Relaxed structures: Fm-3m Pt(111) on Pm-3n Nb3Te(111)

7 cells of Pt(111) on 1 of Nb3Te(111), with [12-3] along [10-1]; the film is strained by +0.9% and +0.9% in the plane and −1.1% along its normal. The learned potential PET-MAD placed the film on the substrate, for up to three pairs of terminations. DFT then relaxed up to 6 Å on each side of the interface, with the rest of the substrate held and the rest of the film rigid, and the same atoms of each slab alone.

The interface (24 Nb, 42 Pt and 8 Te atoms), relaxed in r2SCAN+rVV10:
74
Lattice="7.4296 0 0 -3.7148 6.4342 0 0 0 38.4" pbc="T T F"
Te -0.001 4.287 6.915
Nb 1.694 0.08 7.827
Nb 6.518 1.431 7.829
Nb 2.938 4.935 7.826
Te 3.716 2.148 8.299
Nb 0.879 2.606 9.212
Nb -1.897 4.378 9.21
Nb 1.025 5.892 9.207
Te 0.001 0.001 10.108
Nb 2.788 0.557 10.671
Nb 5.558 2.137 10.672
Nb 2.803 3.744 10.673
Te 0.001 4.291 11.458
Nb 5.556 0.005 12.23
Nb 0.94 1.623 12.23
Nb 4.649 4.81 12.231
Te 3.715 2.145 12.978
Nb -0.927 2.684 13.73
Nb 1.855 4.29 13.73
Nb -0.928 5.894 13.733
Te 7.429 0 14.517
Nb 4.686 0.539 15.247
Nb 1.843 2.104 15.246
Nb 4.618 3.786 15.248
Te 0.001 4.285 15.967
Nb -0.9 1.637 16.82
Nb 2.744 4.83 16.817
Nb -1.84 6.391 16.812
Te 3.715 2.141 17.435
Nb 1.068 2.815 18.233
Nb -1.808 4.098 18.233
Nb 0.74 5.943 18.232
Pt -3.702 6.424 18.853
Pt -0.608 2.637 20.22
Pt 1.702 4.572 20.232
Pt -1.111 5.602 20.235
Pt 4.805 0.881 20.386
Pt 2.083 1.8 20.38
Pt 4.239 3.7 20.378
Pt 1.551 0.261 22.557
Pt 6.404 1.192 22.557
Pt 3.707 2.128 22.625
Pt 1.051 3.052 22.568
Pt -1.589 3.961 22.568
Pt 3.172 4.927 22.557
Pt 0.52 5.796 22.573
Pt 3.179 0.586 24.833
Pt 0.53 1.512 24.816
Pt 5.311 2.431 24.832
Pt 2.646 3.356 24.834
Pt -0.003 4.269 24.799
Pt -2.656 5.186 24.817
Pt 2.122 6.109 24.817
Pt 4.776 0.895 27.043
Pt 2.123 1.814 27.043
Pt -0.531 2.733 27.043
Pt 4.246 3.653 27.043
Pt 1.592 4.572 27.043
Pt -1.061 5.491 27.043
Pt 3.715 6.41 27.043
Pt 1.593 0.282 29.266
Pt 6.369 1.201 29.266
Pt 3.715 2.12 29.266
Pt 1.062 3.04 29.266
Pt -1.591 3.959 29.266
Pt 3.185 4.878 29.266
Pt 0.531 5.797 29.266
Pt 3.184 0.585 31.529
Pt 0.531 1.504 31.529
Pt 5.307 2.424 31.529
Pt 2.653 3.343 31.529
Pt 0 4.262 31.529
Pt -2.654 5.181 31.529
Pt 2.123 6.1 31.529

The slab of Pm-3n Nb3Te(111) alone (24 Nb and 8 Te atoms), relaxed in r2SCAN+rVV10:
32
Lattice="7.4296 0 0 -3.7148 6.4342 0 0 0 25.6" pbc="T T F"
Te -0.001 4.287 7.202
Nb 1.694 0.08 8.115
Nb 6.518 1.431 8.117
Nb 2.938 4.935 8.114
Te 3.716 2.148 8.587
Nb 0.879 2.606 9.499
Nb -1.897 4.378 9.498
Nb 1.025 5.892 9.495
Te 0.001 0.001 10.395
Nb 2.788 0.557 10.959
Nb 5.558 2.137 10.96
Nb 2.803 3.744 10.96
Te 0.001 4.291 11.746
Nb 5.556 0.005 12.518
Nb 0.94 1.623 12.517
Nb 4.649 4.81 12.519
Te 3.715 2.145 13.266
Nb -0.939 2.679 14.009
Nb 1.868 4.281 14.009
Nb -0.926 5.908 14.013
Te 0.001 0.001 14.809
Nb 4.65 0.558 15.588
Nb 1.877 2.132 15.591
Nb 4.627 3.743 15.587
Te 0.003 4.29 16.143
Nb -0.838 1.651 17.074
Nb 2.709 4.882 17.079
Nb -1.862 6.334 17.077
Te 3.714 2.148 17.962
Nb 0.99 2.989 18.441
Nb -1.619 4.082 18.439
Nb 0.65 5.804 18.433

The strained slab of Fm-3m Pt(111) alone (42 Pt atoms), relaxed in r2SCAN+rVV10:
42
Lattice="7.4296 0 0 -3.7148 6.4342 0 0 0 25.6" pbc="T T F"
Pt 4.784 0.903 7.204
Pt 2.13 1.821 7.204
Pt -0.524 2.741 7.204
Pt 4.252 3.66 7.204
Pt 1.599 4.579 7.204
Pt -1.054 5.498 7.204
Pt 3.722 6.417 7.204
Pt 1.593 0.281 9.467
Pt 6.37 1.2 9.467
Pt 3.716 2.119 9.467
Pt 1.063 3.038 9.467
Pt -1.59 3.958 9.467
Pt 3.186 4.877 9.467
Pt 0.532 5.796 9.467
Pt 3.182 0.582 11.689
Pt 0.529 1.501 11.689
Pt 5.305 2.42 11.689
Pt 2.651 3.339 11.689
Pt -0.002 4.258 11.689
Pt -2.656 5.178 11.689
Pt 2.121 6.097 11.689
Pt 4.775 0.885 13.91
Pt 2.122 1.805 13.91
Pt -0.532 2.724 13.91
Pt 4.245 3.643 13.91
Pt 1.591 4.562 13.91
Pt -1.062 5.481 13.91
Pt 3.714 6.4 13.91
Pt 1.592 0.272 16.134
Pt 6.368 1.191 16.134
Pt 3.714 2.111 16.134
Pt 1.061 3.03 16.134
Pt -1.592 3.949 16.134
Pt 3.184 4.868 16.134
Pt 0.53 5.787 16.134
Pt 3.183 0.575 18.396
Pt 0.529 1.495 18.396
Pt 5.306 2.414 18.396
Pt 2.652 3.333 18.396
Pt -0.001 4.252 18.396
Pt -2.655 5.171 18.396
Pt 2.122 6.09 18.396

The interface (24 Nb, 42 Pt and 8 Te atoms), relaxed in r2SCAN+rVV10:
74
Lattice="7.4296 0 0 -3.7148 6.4342 0 0 0 38.4" pbc="T T F"
Nb 1.65 0.123 7.19
Nb 6.496 1.373 7.196
Nb 2.998 4.949 7.186
Te 3.713 2.149 7.617
Nb 0.85 2.609 8.558
Nb -1.884 4.398 8.557
Nb 1.038 5.87 8.552
Te 0.002 0.001 9.48
Nb 2.796 0.55 10.006
Nb 5.56 2.145 10.006
Nb 2.793 3.742 10.008
Te 0 4.292 10.807
Nb 5.551 0.007 11.578
Nb 0.946 1.627 11.577
Nb 4.649 4.804 11.579
Te 3.715 2.145 12.321
Nb -0.923 2.687 13.084
Nb 1.85 4.293 13.083
Nb -0.927 5.891 13.083
Te 0.001 0.002 13.858
Nb 4.641 0.556 14.604
Nb 1.877 2.14 14.605
Nb 4.628 3.743 14.602
Te -0.001 4.292 15.357
Nb -0.909 1.69 16.055
Nb 2.711 4.801 16.057
Nb -1.798 6.383 16.056
Te 3.714 2.146 16.96
Nb 0.953 2.809 17.746
Nb -1.762 4.207 17.748
Nb 0.811 5.858 17.746
Te 7.427 0.003 18.087
Pt 3.704 2.152 19.781
Pt -0.987 3.015 19.932
Pt 1.594 4.086 19.93
Pt -0.622 5.784 19.927
Pt 5.704 0.345 20.067
Pt 1.145 1.323 20.066
Pt 4.277 4.782 20.067
Pt 4.192 0.623 22.266
Pt -0.525 1.525 22.321
Pt 2.149 2.497 22.264
Pt 4.794 3.33 22.267
Pt -0.004 4.295 22.284
Pt 2.657 5.228 22.319
Pt -2.138 6.131 22.319
Pt 2.652 0.927 24.53
Pt 5.308 1.845 24.529
Pt 0.551 2.771 24.538
Pt 3.186 3.684 24.529
Pt -1.592 4.583 24.539
Pt 1.049 5.535 24.539
Pt 0.003 0.006 24.574
Pt 5.845 0.316 26.759
Pt 1.069 1.235 26.759
Pt 3.722 2.155 26.759
Pt -1.054 3.074 26.759
Pt 1.599 3.993 26.759
Pt 4.253 4.912 26.759
Pt -0.523 5.831 26.759
Pt 4.253 0.623 28.982
Pt -0.523 1.542 28.982
Pt 2.13 2.461 28.982
Pt 4.783 3.381 28.982
Pt 0.007 4.3 28.982
Pt 2.661 5.219 28.982
Pt -2.115 6.138 28.982
Pt 0.004 0.011 31.245
Pt 2.658 0.93 31.245
Pt 5.311 1.85 31.245
Pt 0.535 2.769 31.245
Pt 3.188 3.688 31.245
Pt -1.588 4.607 31.245
Pt 1.065 5.526 31.245

The slab of Pm-3n Nb3Te(111) alone (24 Nb and 8 Te atoms), relaxed in r2SCAN+rVV10:
32
Lattice="7.4296 0 0 -3.7148 6.4342 0 0 0 25.6" pbc="T T F"
Nb 1.65 0.123 7.205
Nb 6.496 1.373 7.21
Nb 2.998 4.949 7.201
Te 3.713 2.149 7.631
Nb 0.85 2.609 8.572
Nb -1.884 4.398 8.571
Nb 1.038 5.87 8.567
Te 0.002 0.001 9.495
Nb 2.796 0.55 10.02
Nb 5.56 2.145 10.021
Nb 2.793 3.742 10.023
Te 0 4.292 10.821
Nb 5.551 0.007 11.593
Nb 0.946 1.627 11.592
Nb 4.649 4.804 11.593
Te 3.715 2.145 12.335
Nb -0.933 2.679 13.084
Nb 1.862 4.285 13.082
Nb -0.927 5.904 13.084
Te 0 -0.001 13.895
Nb 4.638 0.558 14.656
Nb 1.881 2.137 14.656
Nb 4.628 3.737 14.656
Te 0.002 4.288 15.242
Nb -0.875 1.672 16.141
Nb 2.703 4.836 16.143
Nb -1.826 6.354 16.137
Te 3.716 2.146 17.051
Nb 0.943 2.886 17.503
Nb -1.671 4.176 17.504
Nb 0.74 5.803 17.502
Te -3.709 6.432 18.41
